Relaxed crystal structures

Sc2InS4 (C2/m), relaxed in r2SCAN:
{"group": "C2/m", "cell": {"a": 19.142, "b": 3.74, "c": 9.284, "beta": 104.04}, "sites": [["In", "2b", 0, 0.5, 0], ["In", "2d", 0, 0.5, 0.5], ["Sc", "4i", 0.2033, 0, 0.8425], ["Sc", "4i", 0.158, 0, 0.4622], ["S", "4i", 0.078, 0, 0.6536], ["S", "4i", 0.5875, 0, 0.3177], ["S", "4i", 0.6698, 0, 0.9924], ["S", "4i", 0.7321, 0, 0.6514]]}

Sc2InS4 (C2), relaxed in r2SCAN:
{"group": "C2", "cell": {"a": 19.195, "b": 3.744, "c": 9.186, "beta": 104.94}, "sites": [["In", "2a", 0, 0.3, 0], ["In", "2b", 0, 0.6065, 0.5], ["Sc", "4c", 0.204, 0.0999, 0.8417], ["Sc", "4c", 0.1563, 0.1085, 0.4536], ["S", "4c", 0.0789, 0.1061, 0.6497], ["S", "4c", 0.584, 0.1091, 0.3067], ["S", "4c", 0.6691, 0.0997, 0.9904], ["S", "4c", 0.7311, 0.1043, 0.6483]]}
